Relaxed surfaces of Zr3P (Pnma)

Miller indices refer to the conventional cell with roughly a = 6.8 Å, b = 8.3 Å, c = 5.5 Å. A slab's termination, or an adsorbate's site, needn't be the most stable one. Unless it was free, the lattice is the bulk crystal's, which may come from another functional.

A (110) slab (8 P and 24 Zr atoms), relaxed in r2SCAN:
32
Lattice="5.5559 0 0 0 10.8189 0 0 0 24.1289" pbc="T T F"
P 0.603 0.021 7.534
Zr 2.053 8.615 7.597
Zr 0.726 2.635 7.983
Zr 3.514 0.696 8.233
Zr 3.47 3.828 8.177
Zr 0.608 5.885 8.153
P 3.267 6.455 8.644
Zr 4.826 8.715 8.672
P 2.314 2.241 10.131
Zr 0.764 0.053 10.199
Zr 2.087 7.999 10.581
Zr 2.034 4.86 10.652
Zr 4.897 2.847 10.816
Zr 4.801 6.013 10.828
P 5.07 8.63 11.344
Zr 3.529 10.813 11.319
Zr 2.027 2.227 12.81
P 0.486 4.41 12.784
Zr 0.755 7.027 13.301
Zr 0.659 10.193 13.313
Zr 3.469 5.041 13.548
Zr 3.522 8.18 13.477
Zr 4.792 2.168 13.93
P 3.242 10.799 13.997
Zr 0.73 4.325 15.457
P 2.288 6.585 15.485
Zr 2.041 1.525 15.896
Zr 4.948 7.155 15.975
Zr 2.086 9.212 15.952
Zr 4.83 10.405 16.146
Zr 3.503 4.425 16.532
P 4.953 2.2 16.595

A (010) slab (8 P and 24 Zr atoms), relaxed in r2SCAN with the first 10 atoms held:
32
Lattice="5.5559 0 0 0 6.8576 0 0 0 30.0152" pbc="T T F"
Zr 4.81 2.136 12.426
Zr 3.524 5.565 12.426
P 3.267 0.758 14.147
Zr 2.108 3.259 14.147
P 5.067 4.187 14.147
Zr 0.67 6.688 14.147
Zr 4.81 2.136 15.868
Zr 3.524 5.565 15.868
Zr 2.032 1.293 16.61
Zr 0.746 4.722 16.61
Zr 4.744 2.156 7.567
Zr 3.59 5.585 7.567
Zr 2.013 1.266 8.272
Zr 0.765 4.695 8.272
Zr 4.879 0.179 9.936
Zr 3.455 3.608 9.936
P 0.479 2.657 9.956
P 2.299 6.086 9.956
Zr 2.019 1.279 11.675
Zr 0.759 4.708 11.675
Zr 4.875 0.168 18.346
P 0.465 2.66 18.327
Zr 3.458 3.597 18.346
P 2.313 6.089 18.327
Zr 1.999 1.277 20.015
Zr 0.779 4.706 20.015
Zr 4.811 2.133 20.869
Zr 3.523 5.562 20.869
Zr 2.038 3.185 22.409
Zr 0.74 6.614 22.409
P 3.169 0.762 22.477
P 5.165 4.19 22.477

A (122) slab (20 P and 60 Zr atoms), relaxed in r2SCAN:
80
Lattice="10.0445 0 0 -3.0732 14.4752 0 0 0 25.0154" pbc="T T F"
P 3.551 1.225 7.653
Zr 1.603 9.747 7.727
Zr 1.029 13.03 7.848
Zr -0.217 4.319 7.875
Zr -1.058 7.921 7.894
Zr 4.675 3.614 8.048
Zr 6.257 0.847 8.065
P 2.403 5.037 8.105
Zr 4.028 7.149 8.08
Zr 3.92 11.75 8.19
Zr 1.247 0.03 8.3
P 5.38 13.925 8.304
Zr -1.16 10.872 8.441
P 7.357 3.28 8.523
Zr 6.756 5.869 8.917
Zr 6.005 9.43 8.91
Zr 1.815 2.917 9.666
Zr 0.908 6.55 9.734
Zr 9.06 1.543 9.754
P 0.284 9.21 9.939
Zr 6.67 12.311 9.939
P -0.659 12.936 10.105
Zr 4.012 0.645 10.199
Zr 3.048 8.813 10.32
Zr 1.619 11.489 10.345
Zr 3.816 5.248 10.452
P 5.322 7.43 10.537
Zr 8.832 4.46 10.68
Zr 8.065 8.038 10.686
P 4.366 11.144 10.757
Zr 3.746 13.864 10.783
Zr 6.012 2.975 10.855
Zr 0.999 0.054 11.793
Zr -1.316 10.916 11.86
P 0.377 2.721 11.979
Zr 5.924 9.446 12.187
Zr 6.642 5.838 12.282
P -0.666 6.456 12.422
Zr 0.943 8.628 12.429
Zr 3.097 2.339 12.515
Zr 1.626 5.062 12.501
P 5.389 0.944 12.594
Zr 0.707 13.247 12.586
Zr 8.126 1.562 12.733
Zr 5.771 12.429 12.828
P 4.346 4.679 13.036
Zr 3.724 7.346 13.223
Zr 2.966 10.959 13.156
Zr 8.756 4.425 14.16
Zr 7.948 8.011 14.233
Zr 5.935 2.94 14.335
P 7.329 10.732 14.259
Zr 3.629 13.837 14.33
P 6.373 14.445 14.478
Zr 0.907 2.152 14.563
Zr 0.031 10.387 14.67
Zr -1.398 13.063 14.695
Zr 0.711 6.755 14.816
P 2.309 8.939 14.91
Zr 5.024 9.564 15.077
P 1.366 12.665 15.076
Zr 3.815 0.85 15.281
Zr 2.908 4.483 15.349
Zr 5.707 5.858 15.262
Zr 8.011 1.531 16.099
Zr 5.689 12.446 16.105
P 7.41 4.12 16.492
Zr 2.81 11.003 16.574
Zr 3.476 7.371 16.715
P 6.314 7.95 16.711
Zr 7.774 10.125 16.825
Zr 0.695 0.251 16.935
P 2.32 2.364 16.911
Zr 8.511 6.553 16.95
Zr 0.048 3.787 16.967
Zr 4.94 3.082 17.141
Zr 2.707 13.955 17.122
Zr 0.621 8.846 17.168
Zr 0.047 12.129 17.288
P 1.172 6.176 17.363

A (011) slab (12 P and 36 Zr atoms), relaxed in r2SCAN:
48
Lattice="6.8576 0 0 0 10.0445 0 0 0 28.054" pbc="T T F"
Zr 5.588 4.851 7.518
Zr 4.699 9.874 7.518
P 4.304 2.511 7.907
P 5.982 7.533 7.907
Zr 2.159 4.018 8.497
Zr 1.27 9.041 8.497
Zr 6.642 1.769 8.934
Zr 3.645 6.791 8.934
Zr 3.272 1.009 9.947
Zr 0.157 6.031 9.947
Zr 4.731 3.892 10.221
Zr 5.555 8.914 10.221
P 0.808 0.34 10.936
P 2.62 5.362 10.936
Zr 1.298 3.076 11.27
Zr 2.131 8.098 11.27
Zr 5.576 1.641 12.124
Zr 4.71 6.663 12.124
P 6.098 4.372 12.472
P 4.188 9.394 12.472
Zr 2.146 0.936 13.192
Zr 1.283 5.958 13.192
Zr 3.6 3.734 13.428
Zr 6.686 8.757 13.428
Zr 0.171 2.938 14.626
Zr 3.258 7.96 14.626
Zr 4.712 0.714 14.862
Zr 5.574 5.736 14.862
P 2.669 2.3 15.582
P 0.759 7.323 15.582
Zr 1.281 0.009 15.93
Zr 2.148 5.031 15.93
Zr 4.727 3.596 16.784
Zr 5.559 8.618 16.784
P 6.049 1.31 17.118
P 4.237 6.332 17.118
Zr 1.302 2.78 17.833
Zr 2.127 7.803 17.833
Zr 3.585 0.641 18.107
Zr 6.701 5.663 18.107
Zr 3.213 4.904 19.12
Zr 0.216 9.926 19.12
Zr 5.588 2.654 19.557
Zr 4.699 7.676 19.557
P 0.875 4.161 20.147
P 2.553 9.184 20.147
Zr 2.159 1.821 20.536
Zr 1.27 6.843 20.536

A (001) slab (8 P and 24 Zr atoms), relaxed in r2SCAN:
32
Lattice="6.8576 0 0 0 8.368 0 0 0 25.1332" pbc="T T F"
P 2.751 2.092 7.701
Zr 4.753 0.481 7.812
Zr 4.753 3.703 7.812
Zr 6.191 6.276 7.904
Zr 1.183 0.347 8.799
Zr 1.183 3.837 8.799
Zr 3.423 6.276 9.309
P 6.104 2.092 9.416
P 0.841 6.276 10.105
Zr 3.579 2.092 10.442
Zr 5.628 4.575 10.591
Zr 5.628 7.977 10.591
Zr 2.151 4.573 11.731
Zr 2.151 7.979 11.731
Zr 0.16 2.092 11.883
P 4.214 6.276 12.118
P 2.643 2.092 13.015
Zr 6.697 6.276 13.25
Zr 4.707 0.389 13.402
Zr 4.707 3.795 13.402
Zr 1.229 0.391 14.542
Zr 1.229 3.793 14.542
Zr 3.279 6.276 14.691
P 6.017 2.092 15.028
P 0.753 6.276 15.717
Zr 3.434 2.092 15.825
Zr 5.674 4.531 16.334
Zr 5.674 8.021 16.334
Zr 0.667 2.092 17.229
Zr 2.104 4.665 17.321
Zr 2.104 7.887 17.321
P 4.106 6.276 17.432

A (101) slab (12 P and 36 Zr atoms), relaxed in r2SCAN:
48
Lattice="8.368 0 0 0 8.8258 0 0 0 27.1238" pbc="T T F"
Zr 6.276 3.662 7.735
Zr 4.665 1.076 7.832
Zr 7.887 1.076 7.832
Zr 2.092 7.986 8.069
P 2.092 5.441 8.478
P 2.092 1.643 8.844
Zr 4.594 6.556 8.876
Zr 7.958 6.556 8.876
Zr 0.391 3.602 9.469
Zr 3.793 3.602 9.469
P 6.276 8.626 9.469
P 6.276 4.825 10.095
Zr 0.409 0.202 10.582
Zr 3.775 0.202 10.582
Zr 6.276 2.197 10.701
Zr 2.092 6.406 10.989
Zr 6.276 7.514 11.867
Zr 2.092 2.871 12.074
Zr 4.563 4.851 12.166
Zr 7.989 4.851 12.166
P 2.092 0.208 12.698
Zr 4.571 1.391 13.298
Zr 7.981 1.391 13.298
P 2.092 5.229 13.442
P 6.276 3.433 13.682
Zr 0.387 7.271 13.826
Zr 3.797 7.271 13.826
P 6.276 8.453 14.426
Zr 0.379 3.811 14.958
Zr 3.805 3.811 14.958
Zr 6.276 5.79 15.05
Zr 2.092 1.148 15.257
Zr 6.276 2.256 16.135
Zr 2.092 6.465 16.422
Zr 4.593 8.46 16.542
Zr 7.959 8.46 16.542
P 2.092 3.837 17.029
P 2.092 0.035 17.654
Zr 4.575 5.06 17.654
Zr 7.977 5.06 17.654
Zr 0.41 2.106 18.248
Zr 3.774 2.106 18.248
P 6.276 7.019 18.28
P 6.276 3.221 18.646
Zr 6.276 0.675 19.055
Zr 0.481 7.585 19.292
Zr 3.703 7.585 19.292
Zr 2.092 5 19.389

A (121) slab (16 P and 48 Zr atoms), relaxed in r2SCAN:
64
Lattice="8.8258 0 0 -1.8308 12.0236 0 0 0 26.8826" pbc="T T F"
P 6.938 11.688 7.701
Zr 7.61 1.983 7.831
P 1.993 11.141 8.095
Zr 2.332 8.533 8.217
Zr 2.063 1.07 8.412
Zr 4.723 10.622 8.671
Zr 5.822 4.408 8.76
Zr -0.239 6.779 8.826
Zr 5.655 7.641 9.052
Zr -0.568 9.894 9.21
Zr 5.107 1.268 9.315
Zr 0.583 3.65 9.525
P 3.26 3.221 9.673
Zr 3.206 5.978 9.673
Zr 8.556 0.465 10.273
P 7.078 2.686 10.385
P 3.606 8.611 10.481
Zr 2.16 10.861 10.726
P 7.408 8.033 11.026
Zr 7.465 5.364 11.209
Zr 1.238 7.623 11.356
Zr 5.64 9.975 11.549
Zr 2.421 1.413 11.619
Zr 5.026 3.66 11.753
Zr 2.103 4.544 11.995
Zr 4.789 6.819 12.19
Zr 5.98 0.672 12.372
Zr -0.241 10.18 12.41
Zr -0.293 2.81 12.635
P 8.637 0.13 12.913
Zr 3.176 9.359 13.179
P 1.784 11.667 13.368
P 0.046 5.429 13.515
Zr 7.48 7.736 13.704
P 3.85 4.941 13.97
Zr 3.955 2.261 14.248
Zr 6.508 4.4 14.511
Zr 2.072 6.915 14.472
Zr 5.867 10.276 14.693
Zr 1.558 0.528 14.888
Zr 7.462 1.412 15.129
Zr 1.241 3.659 15.263
Zr 5.017 7.12 15.333
Zr 0.593 9.473 15.526
Zr 3.192 11.732 15.673
P 3.248 9.063 15.857
Zr -0.329 6.234 16.156
P 7.051 8.485 16.402
P 5.409 2.385 16.497
Zr 3.931 4.607 16.61
P 0.402 1.851 17.209
Zr -1.375 11.118 17.21
Zr 3.078 1.422 17.358
Zr 7.38 3.804 17.567
Zr 2.399 7.201 17.672
Zr 5.001 9.454 17.831
Zr 6.666 0.664 18.123
Zr 2.07 10.317 18.057
Zr 5.934 6.473 18.211
Zr 1.599 4.002 18.471
Zr -0.501 8.562 18.666
P -0.162 5.955 18.788
Zr 4.877 3.088 19.052
P 3.718 5.408 19.181

A (201) slab (16 P and 48 Zr atoms), relaxed in r2SCAN:
64
Lattice="8.368 0 0 0 13.0576 0 0 0 26.2568" pbc="T T F"
Zr 6.276 10.121 7.747
P 6.276 2.103 7.806
P 2.092 11.949 7.979
Zr 4.561 13.048 8.073
Zr 7.991 13.048 8.073
Zr 6.276 4.742 8.576
Zr 4.697 7.533 8.621
Zr 7.855 7.533 8.621
Zr 0.358 2.888 8.828
Zr 3.826 2.888 8.828
Zr 2.092 5.638 9.402
P 2.092 8.294 9.44
Zr 0.428 10.438 9.438
Zr 3.756 10.438 9.438
P 6.276 11.827 9.7
Zr 2.092 0.569 10.05
Zr 6.276 1.848 10.507
P 6.276 6.766 10.589
P 2.092 3.394 10.836
Zr 6.276 9.452 10.972
Zr 4.563 4.735 11.063
Zr 7.989 4.735 11.063
Zr 0.404 7.586 11.553
Zr 3.78 7.586 11.553
Zr 4.563 12.44 11.644
Zr 7.989 12.44 11.644
Zr 2.092 10.562 12.162
Zr 0.383 2.156 12.508
Zr 3.801 2.156 12.508
P 2.092 0.128 12.741
P 6.276 3.473 12.718
Zr 2.092 5.155 12.945
Zr 6.276 6.554 13.312
P 2.092 8.236 13.538
P 6.276 11.581 13.516
Zr 4.567 9.553 13.748
Zr 7.985 9.553 13.748
Zr 6.276 1.147 14.094
Zr 0.379 12.327 14.613
Zr 3.805 12.327 14.613
Zr 4.588 4.123 14.703
Zr 7.964 4.123 14.703
Zr 0.379 6.974 15.193
Zr 3.805 6.974 15.193
Zr 2.092 2.258 15.284
P 6.276 8.315 15.42
P 2.092 4.943 15.668
Zr 2.092 9.861 15.75
Zr 6.276 11.14 16.207
P 2.092 12.94 16.557
Zr 4.612 1.271 16.819
Zr 7.94 1.271 16.819
P 6.276 3.415 16.817
Zr 6.276 6.072 16.855
Zr 4.542 8.821 17.428
Zr 8.01 8.821 17.428
Zr 0.513 4.176 17.636
Zr 3.671 4.176 17.636
Zr 2.092 6.967 17.681
Zr 0.377 11.719 18.184
Zr 3.807 11.719 18.184
P 6.276 12.818 18.278
Zr 2.092 1.589 18.51
P 2.092 9.607 18.45

A (021) slab (16 P and 48 Zr atoms), relaxed in r2SCAN:
64
Lattice="6.8576 0 0 0 13.9103 0 0 0 28.5499" pbc="T T F"
Zr 4.843 13.659 7.644
Zr 0.152 1.492 8.3
P 4.194 8.504 8.298
Zr 1.175 12.581 8.254
Zr 5.485 10.85 8.622
P 2.706 0.755 8.807
Zr 6.446 7.354 8.965
Zr 5.66 4.338 9.19
Zr 2.111 9.799 9.269
Zr 2.141 3.334 9.788
Zr 3.345 6.493 9.809
P 6.081 13.296 9.867
Zr 4.698 1.697 10.25
P 0.795 5.528 10.465
Zr 3.565 12.385 10.471
Zr 4.732 9.122 10.888
Zr 1.29 0.66 11.042
Zr 0.205 11.288 11.336
P 4.191 4.164 11.414
Zr 1.29 8.065 11.562
Zr 5.622 6.384 11.934
P 2.657 10.331 12.045
Zr 6.717 3.242 12.105
Zr 5.539 13.825 12.541
Zr 2.167 5.396 12.7
Zr 3.252 2.137 12.997
P 6.129 8.899 13.154
Zr 2.138 12.807 13.304
Zr 4.715 11.156 13.608
P 0.754 1.173 13.722
Zr 3.616 7.96 13.8
Zr 4.743 4.644 14.187
Zr 1.314 10.16 14.363
Zr 0.188 6.844 14.75
P 4.183 13.631 14.828
Zr 1.286 3.648 14.942
Zr 5.567 1.996 15.246
P 2.7 5.904 15.396
Zr 6.681 12.667 15.553
Zr 5.596 9.408 15.85
Zr 2.11 0.979 16.009
Zr 3.288 11.562 16.445
P 6.085 4.473 16.505
Zr 2.193 8.42 16.616
Zr 4.718 6.739 16.988
P 0.762 10.639 17.136
Zr 3.634 3.516 17.214
Zr 4.719 0.234 17.508
Zr 1.303 5.681 17.662
Zr 0.137 2.419 18.079
P 4.224 9.276 18.085
Zr 1.269 13.106 18.3
P 2.652 1.508 18.683
Zr 6.774 8.311 18.741
Zr 5.57 11.47 18.762
Zr 5.539 5.005 19.281
Zr 2.231 10.465 19.359
Zr 3.017 7.45 19.585
P 6.135 0.138 19.743
Zr 2.057 3.954 19.928
Zr 3.581 13.312 20.25
Zr 4.604 2.223 20.296
P 0.765 6.3 20.251
Zr 1.414 1.145 20.906

A (301) slab (20 P and 60 Zr atoms), relaxed in r2SCAN:
80
Lattice="8.368 0 0 0 18.0234 0 0 0 24.5398" pbc="T T F"
P 6.276 3.1 7.559
Zr 4.64 8.665 7.667
Zr 7.912 8.665 7.667
Zr 0.297 11.767 7.791
Zr 3.887 11.767 7.791
Zr 6.276 5.917 7.931
P 6.276 13.075 7.947
Zr 4.561 1.01 8.127
Zr 7.991 1.01 8.127
Zr 2.092 14.697 8.185
P 2.092 17.782 8.156
P 2.092 9.805 8.417
Zr 6.276 15.936 8.363
Zr 0.361 4.04 8.455
Zr 3.823 4.04 8.455
Zr 2.092 6.983 8.655
Zr 6.276 10.853 9.558
P 6.276 8.161 9.652
P 6.276 0.068 9.911
Zr 2.092 1.85 9.942
Zr 4.571 13.844 9.855
Zr 7.981 13.844 9.855
Zr 0.414 16.763 10.014
Zr 3.77 16.763 10.014
Zr 6.276 3.334 10.236
P 2.092 4.899 10.337
Zr 4.557 6.245 10.386
Zr 7.995 6.245 10.386
Zr 0.399 9.186 10.486
Zr 3.785 9.186 10.486
Zr 2.092 12.069 10.463
P 2.092 14.797 10.79
Zr 4.578 1.053 11.735
Zr 7.973 1.053 11.735
Zr 6.276 16.138 11.802
P 6.276 13.437 11.883
Zr 0.386 3.891 12.164
Zr 3.798 3.891 12.164
P 6.276 5.216 12.205
Zr 2.092 6.98 12.156
P 2.092 10.118 12.334
Zr 6.276 8.354 12.384
Zr 4.57 11.443 12.376
Zr 7.982 11.443 12.376
P 2.092 1.897 12.657
Zr 2.092 17.219 12.738
Zr 0.394 14.28 12.805
Zr 3.79 14.28 12.805
P 6.276 0.537 13.75
Zr 6.276 3.265 14.077
Zr 4.583 6.148 14.054
Zr 7.969 6.148 14.054
Zr 0.373 9.089 14.154
Zr 3.811 9.089 14.154
P 6.276 10.435 14.202
Zr 2.092 12 14.303
Zr 4.598 16.594 14.526
Zr 7.954 16.594 14.526
Zr 6.276 13.484 14.598
P 2.092 15.266 14.629
Zr 0.387 1.49 14.684
Zr 3.797 1.49 14.684
P 2.092 7.173 14.888
Zr 2.092 4.481 14.982
Zr 6.276 8.351 15.885
P 6.276 5.529 16.123
Zr 4.545 11.294 16.085
Zr 8.007 11.294 16.085
Zr 2.092 17.421 16.177
Zr 6.276 0.637 16.355
Zr 0.377 14.324 16.413
Zr 3.807 14.324 16.413
P 6.276 15.575 16.384
P 2.092 2.259 16.593
Zr 2.092 9.417 16.609
Zr 4.481 3.567 16.749
Zr 8.071 3.567 16.749
Zr 0.456 6.668 16.873
Zr 3.728 6.668 16.873
P 2.092 12.234 16.981

A (111) slab (12 P and 36 Zr atoms), relaxed in r2SCAN:
48
Lattice="8.8258 0 0 3.4975 9.4159 0 0 0 26.5856" pbc="T T F"
Zr 2.173 1.173 7.741
Zr 7.625 4.82 8.125
Zr 5.693 7.315 8.305
P 8.862 2.493 8.667
Zr 12.146 9.22 8.743
Zr 2.079 4.226 8.966
Zr 9.436 6.966 9.245
P 3.856 2.268 9.317
P 3.297 6.609 9.534
Zr 5.146 4.633 9.831
Zr 6.561 1.828 9.968
Zr 7.465 9.165 10.176
P 7.101 6.361 10.31
Zr 1.304 1.446 10.846
Zr 8.538 4.17 10.872
Zr 10.973 8.613 11.31
Zr 5.057 7.689 11.369
Zr 3.991 2.796 11.898
Zr 2.413 5.516 11.931
P 5.401 0.561 12.388
Zr 8.525 7.222 12.391
Zr 7.43 2.257 12.922
Zr 5.949 5.07 12.923
P 0.375 0.208 13.101
P 8.615 4.769 13.485
Zr 1.56 2.72 13.664
Zr 6.538 9.323 13.662
P 3.589 4.416 14.197
Zr 3.962 7.171 14.195
Zr 4.999 2.181 14.687
Zr 10.075 8.878 14.654
Zr 7.43 6.705 15.217
Zr 10.34 5.78 15.275
Zr 0.452 0.807 15.714
Zr 7.686 3.532 15.739
P 5.386 8.033 16.275
Zr 5.023 5.229 16.409
Zr 2.429 3.149 16.618
Zr 3.844 0.345 16.754
P 9.19 7.784 17.052
P 5.134 2.71 17.269
Zr 3.052 7.427 17.341
Zr 6.911 0.752 17.619
Zr 9.167 5.173 17.843
P 8.954 2.485 17.918
Zr 6.794 7.078 18.281
Zr 1.364 0.158 18.46
Zr 6.817 3.804 18.844

A (010) slab (24 P and 72 Zr atoms), relaxed in r2SCAN:
96
Lattice="6.8576 0 0 0 16.6678 0 0 0 32.4784" pbc="T T F"
Zr 2.096 11.93 7.602
Zr 5.525 13.072 7.602
Zr 1.322 9.212 8.342
Zr 4.595 10.39 8.327
Zr 1.167 14.611 8.327
Zr 4.751 15.79 8.342
Zr 3.842 1.822 9.891
Zr 0.413 6.512 9.891
Zr 0.076 0.568 10.04
P 6.139 3.097 9.994
P 2.71 5.237 9.994
Zr 3.505 7.766 10.04
P 6.076 8.925 9.972
P 2.641 10.685 10.032
Zr 0.129 11.766 9.984
Zr 3.558 13.235 9.984
P 6.07 14.317 10.032
P 2.647 16.076 9.972
Zr 1.375 3.507 11.508
Zr 4.804 4.827 11.508
Zr 1.241 9.128 11.689
Zr 4.694 10.376 11.732
Zr 1.265 14.626 11.732
Zr 4.67 15.874 11.689
Zr 2.153 0.743 12.374
Zr 5.566 2.012 12.45
Zr 2.137 6.321 12.45
Zr 5.582 7.591 12.374
Zr 2.122 11.883 12.493
Zr 5.55 13.118 12.493
P 4.171 0.479 14.149
P 0.794 2.3 14.085
Zr 3.267 3.474 14.095
Zr 6.696 4.86 14.095
P 4.223 6.034 14.085
P 0.743 7.855 14.149
Zr 3.258 8.994 14.145
Zr 6.687 16.008 14.145
Zr 6.681 10.463 14.196
P 4.17 11.6 14.204
P 0.741 13.402 14.204
Zr 3.252 14.539 14.196
Zr 5.583 2.022 15.828
Zr 2.154 6.312 15.828
Zr 2.131 0.748 15.859
Zr 5.559 7.586 15.859
Zr 2.122 11.862 15.918
Zr 5.551 13.14 15.918
Zr 1.306 3.528 16.56
Zr 4.735 4.806 16.56
Zr 1.298 9.082 16.619
Zr 4.727 15.92 16.619
Zr 4.703 10.356 16.651
Zr 1.275 14.646 16.651
Zr 0.171 0.66 18.334
Zr 3.605 2.129 18.282
P 6.117 3.266 18.275
P 2.688 5.068 18.275
Zr 0.177 6.205 18.282
Zr 3.6 7.674 18.334
P 6.115 8.813 18.329
P 2.686 16.189 18.329
P 2.634 10.634 18.393
Zr 0.162 11.808 18.383
Zr 3.59 13.194 18.383
P 6.063 14.368 18.393
Zr 1.307 3.549 19.985
Zr 4.736 4.784 19.985
Zr 4.72 10.346 20.029
Zr 1.291 14.655 20.029
Zr 1.275 9.077 20.104
Zr 4.704 15.925 20.104
Zr 5.593 2.042 20.746
Zr 2.164 6.292 20.746
Zr 2.188 0.794 20.789
Zr 5.616 7.54 20.789
Zr 2.054 11.841 20.971
Zr 5.482 13.161 20.971
P 0.788 2.351 22.446
P 4.216 5.983 22.446
Zr 3.353 8.902 22.439
Zr 6.781 16.1 22.439
P 4.21 0.591 22.506
Zr 3.299 3.432 22.495
Zr 6.728 4.902 22.495
P 0.781 7.743 22.506
P 4.148 11.431 22.485
P 0.719 13.571 22.485
Zr 6.444 10.156 22.587
Zr 3.015 14.846 22.587
Zr 2.107 0.878 24.136
Zr 5.535 7.456 24.136
Zr 5.691 2.056 24.151
Zr 2.262 6.278 24.151
Zr 1.332 3.596 24.876
Zr 4.761 4.738 24.876
